Relaxed structures from a DFT study of an N vacancy near the interface of pseudomorphic Al0.25Ga0.75N on GaN(0001)

They can include metastable forms and reference structures, such as a clean host or a free molecule. Learned potentials proposed many of the starting structures, and made any amorphous part.

A reaction's end (Al20Ga140HN159, charge +2), relaxed in HSE06:
320
Lattice="12.7344 0 0 0 11.0283 0 0 0 25.7721" pbc="T T T"
N 3.182 1.839 0.673
N 6.366 1.841 0.717
N 9.55 1.84 0.675
N 12.733 1.842 0.72
N 1.588 4.595 0.72
N 4.775 4.594 0.717
N 7.956 4.594 0.719
N 11.143 4.595 0.721
N 3.182 7.355 0.717
N 6.366 7.352 0.672
N 9.55 7.355 0.719
N 12.733 7.353 0.676
N 1.592 10.109 0.718
N 4.772 10.109 0.715
N 7.96 10.109 0.717
N 11.14 10.109 0.719
Ga 1.595 0.923 1.337
Ga 4.769 0.922 1.334
Ga 7.962 0.923 1.335
Ga 11.136 0.923 1.337
Ga 3.182 3.671 1.336
Ga 6.365 3.677 1.348
Ga 9.549 3.672 1.339
Ga 1.586 6.437 1.337
Ga 4.778 6.437 1.335
Ga 7.952 6.437 1.336
Ga 11.146 6.437 1.339
Ga -0.001 9.186 1.337
Ga 3.182 9.191 1.348
Ga 6.365 9.185 1.333
Ga 9.549 9.191 1.348
Ga 12.733 3.677 1.352
N 1.591 0.922 3.299
N 4.77 0.921 3.296
N 7.959 0.921 3.297
N 11.139 0.922 3.301
N 3.18 3.675 3.299
N 6.364 3.678 3.305
N 9.549 3.676 3.304
N 12.731 3.678 3.313
N 1.588 6.435 3.301
N 4.774 6.435 3.296
N 7.955 6.435 3.299
N 11.143 6.434 3.305
N 3.181 9.191 3.304
N 6.364 9.189 3.295
N 9.549 9.191 3.306
N 12.733 9.189 3.3
Ga 3.182 1.839 3.928
Ga 6.363 1.838 3.921
Ga 9.548 1.837 3.928
Ga 12.733 1.838 3.927
Ga 1.591 4.597 3.927
Ga 4.771 4.597 3.924
Ga 7.955 4.597 3.924
Ga 11.139 4.597 3.929
Ga 0 7.354 3.929
Ga 3.183 7.353 3.924
Ga 6.364 7.354 3.925
Ga 9.547 7.353 3.924
Ga 1.591 10.112 3.924
Ga 4.774 10.111 3.922
Ga 7.954 10.11 3.921
Ga 11.142 10.111 3.923
N 3.181 1.84 5.893
N 6.362 1.838 5.885
N 9.548 1.838 5.897
N 12.733 1.842 5.898
N 1.587 4.595 5.898
N 4.77 4.597 5.889
N 7.954 4.596 5.893
N 11.138 4.597 5.91
N -0.001 7.354 5.898
N 3.181 7.353 5.889
N 6.364 7.353 5.888
N 9.548 7.354 5.893
N 1.591 10.113 5.889
N 4.773 10.11 5.886
N 7.955 10.109 5.885
N 11.141 10.112 5.889
Ga 1.592 0.92 6.515
Ga 4.773 0.918 6.511
Ga 7.949 0.916 6.506
Ga 11.142 0.918 6.512
Ga 0.002 3.675 6.511
Ga 3.182 3.676 6.515
Ga 6.358 3.674 6.508
Ga 9.538 3.673 6.504
Ga 1.595 6.435 6.513
Ga 4.773 6.434 6.511
Ga 7.953 6.436 6.509
Ga 11.14 6.445 6.505
Ga 0 9.198 6.509
Ga 3.183 9.192 6.511
Ga 6.362 9.191 6.51
Ga 9.547 9.197 6.508
N 1.587 0.927 8.484
N 4.772 0.918 8.476
N 7.95 0.916 8.471
N 11.145 0.92 8.483
N 3.175 3.678 8.484
N 6.359 3.674 8.476
N 9.541 3.673 8.5
N 12.721 3.684 8.517
N 1.594 6.431 8.484
N 4.774 6.433 8.476
N 7.956 6.435 8.476
N 11.141 6.441 8.502
N 0.001 9.198 8.474
N 3.182 9.191 8.478
N 6.363 9.189 8.474
N 9.549 9.196 8.477
Ga 11.123 4.605 8.996
Ga 3.186 1.838 9.102
Ga 6.36 1.835 9.102
Ga 9.542 1.815 9.085
Ga 12.733 1.831 9.108
Ga 1.597 4.601 9.108
Ga 4.77 4.599 9.1
Ga 7.936 4.603 9.092
Ga 0.018 7.368 9.087
Ga 3.19 7.355 9.104
Ga 6.361 7.355 9.101
Ga 9.533 7.365 9.093
Ga 1.596 10.113 9.1
Ga 4.776 10.11 9.104
Ga 7.949 10.108 9.098
Ga 11.143 10.108 9.102
N 9.54 1.79 11.048
N 0.037 7.384 11.05
N 0.006 1.828 11.094
N 3.189 1.84 11.065
N 6.366 1.834 11.067
N 1.603 4.597 11.094
N 4.771 4.601 11.066
N 7.943 4.597 11.06
N 3.19 7.349 11.069
N 6.372 7.345 11.062
N 9.543 7.362 11.06
N 1.603 10.117 11.065
N 4.78 10.108 11.067
N 7.947 10.099 11.062
N 11.149 10.109 11.069
N 11.171 4.581 11.206
Ga 1.62 0.909 11.702
Ga 4.776 0.912 11.705
Ga 7.933 0.889 11.706
Ga 11.139 0.907 11.706
Ga 0.095 3.623 11.736
Ga 9.405 3.561 11.681
Ga 3.207 3.667 11.702
Ga 6.342 3.669 11.692
Ga 1.608 6.445 11.707
Ga 4.782 6.436 11.705
Ga 7.953 6.436 11.71
Ga 11.171 6.609 11.682
Ga 0.021 9.221 11.706
Ga 3.193 9.189 11.692
Ga 6.361 9.179 11.706
Ga 9.54 9.212 11.692
H 10.933 4.704 12.195
N 9.571 3.639 13.643
N 6.371 3.672 13.639
N 11.186 6.434 13.645
N 3.182 9.19 13.641
N 9.558 9.19 13.639
N 1.622 0.947 13.664
N 4.746 0.935 13.665
N 7.995 0.936 13.663
N 11.12 0.948 13.664
N 3.177 3.637 13.664
N 1.555 6.439 13.664
N 4.807 6.448 13.666
N 7.935 6.447 13.665
N 0.003 9.153 13.664
N 6.37 9.154 13.666
Ga 0.006 1.795 14.299
Al 3.193 1.833 14.282
Ga 6.367 1.834 14.293
Al 9.549 1.827 14.284
Ga 1.638 4.615 14.301
Ga 4.788 4.6 14.296
Ga 7.945 4.601 14.296
Al 0.009 7.356 14.284
Ga 3.198 7.359 14.295
Al 6.367 7.354 14.277
Ga 9.539 7.361 14.296
Ga 1.599 10.099 14.297
Ga 4.778 10.107 14.292
Ga 7.958 10.105 14.294
Ga 11.145 10.098 14.296
Ga 11.107 4.615 14.352
N 3.186 1.837 16.166
N 9.552 1.84 16.164
N 0.001 1.885 16.223
N 6.369 1.872 16.24
N 1.553 4.572 16.224
N 4.805 4.577 16.24
N 7.934 4.575 16.238
N 11.18 4.574 16.247
N 6.37 7.349 16.166
N -0.001 7.353 16.165
N 3.182 7.384 16.24
N 9.557 7.384 16.238
N 1.622 10.094 16.241
N 4.746 10.089 16.24
N 7.992 10.09 16.24
N 11.115 10.095 16.239
Ga 1.611 0.921 16.859
Ga 4.773 0.918 16.858
Ga 7.963 0.919 16.858
Ga 11.128 0.922 16.859
Al 0.007 3.673 16.861
Ga 3.193 3.659 16.858
Al 6.367 3.672 16.852
Ga 9.537 3.656 16.871
Ga 1.585 6.446 16.859
Ga 4.786 6.438 16.859
Ga 7.951 6.438 16.86
Ga 11.153 6.456 16.871
Ga 0.002 9.186 16.861
Al 3.187 9.19 16.852
Ga 6.368 9.18 16.857
Al 9.551 9.192 16.853
N 0.001 3.676 18.735
N 6.369 3.676 18.735
N 3.183 9.19 18.736
N 9.553 9.189 18.736
N 1.622 0.94 18.801
N 4.743 0.938 18.804
N 7.994 0.938 18.804
N 11.113 0.939 18.801
N 3.181 3.64 18.801
N 9.553 3.639 18.807
N 1.559 6.449 18.801
N 11.176 6.45 18.807
N 4.808 6.452 18.805
N 7.929 6.451 18.805
N 0 9.152 18.805
N 6.368 9.152 18.804
Ga 0.001 1.845 19.425
Al 3.185 1.838 19.417
Ga 6.368 1.846 19.42
Al 9.551 1.836 19.42
Ga 1.587 4.591 19.425
Ga 4.784 4.592 19.42
Ga 7.95 4.592 19.424
Ga 11.151 4.59 19.427
Al 0.002 7.352 19.421
Ga 3.185 7.361 19.42
Al 6.368 7.353 19.418
Ga 9.549 7.361 19.424
Ga 1.6 10.105 19.421
Ga 4.769 10.104 19.42
Ga 7.966 10.104 19.42
Ga 11.136 10.104 19.421
N 3.183 1.839 21.299
N 9.552 1.838 21.302
N 0 7.352 21.302
N 6.368 7.352 21.301
N 0 1.876 21.371
N 6.368 1.875 21.37
N 1.559 4.576 21.371
N 4.807 4.576 21.369
N 7.927 4.576 21.372
N 11.175 4.577 21.372
N 3.183 7.389 21.369
N 9.552 7.389 21.372
N 1.624 10.092 21.37
N 4.743 10.09 21.37
N 7.992 10.091 21.37
N 11.111 10.091 21.37
Ga 1.6 0.924 21.982
Ga 4.768 0.923 21.979
Ga 7.966 0.923 21.981
Ga 11.135 0.923 21.983
Al 0 3.676 21.984
Ga 3.184 3.667 21.981
Al 6.367 3.676 21.981
Ga 9.55 3.667 21.983
Ga 1.584 6.438 21.983
Ga 4.783 6.438 21.98
Ga 7.951 6.438 21.982
Ga 11.151 6.438 21.983
Ga 0 9.182 21.982
Al 3.183 9.19 21.98
Ga 6.367 9.181 21.98
Al 9.551 9.191 21.982
N 1.625 0.939 23.934
N 4.74 0.94 23.932
N 7.993 0.94 23.933
N 11.108 0.939 23.935
N 3.182 3.637 23.933
N 9.55 3.637 23.935
N -0.001 3.677 23.873
N 6.366 3.677 23.871
N 1.557 6.453 23.934
N 4.809 6.453 23.932
N 7.925 6.453 23.934
N 11.176 6.453 23.935
N -0.001 9.151 23.934
N 3.182 9.19 23.87
N 6.367 9.151 23.932
N 9.551 9.19 23.872
Ga -0.001 1.844 24.538
Al 3.183 1.839 24.545
Ga 6.366 1.843 24.535
Al 9.55 1.839 24.547
Ga 1.587 4.593 24.538
Ga 4.779 4.593 24.536
Ga 7.954 4.593 24.537
Ga 11.146 4.593 24.539
Al -0.001 7.353 24.547
Ga 3.183 7.358 24.536
Al 6.366 7.353 24.544
Ga 9.55 7.358 24.537
Ga 1.596 10.107 24.536
Ga 4.77 10.107 24.534
Ga 7.963 10.107 24.535
Ga 11.138 10.107 24.537
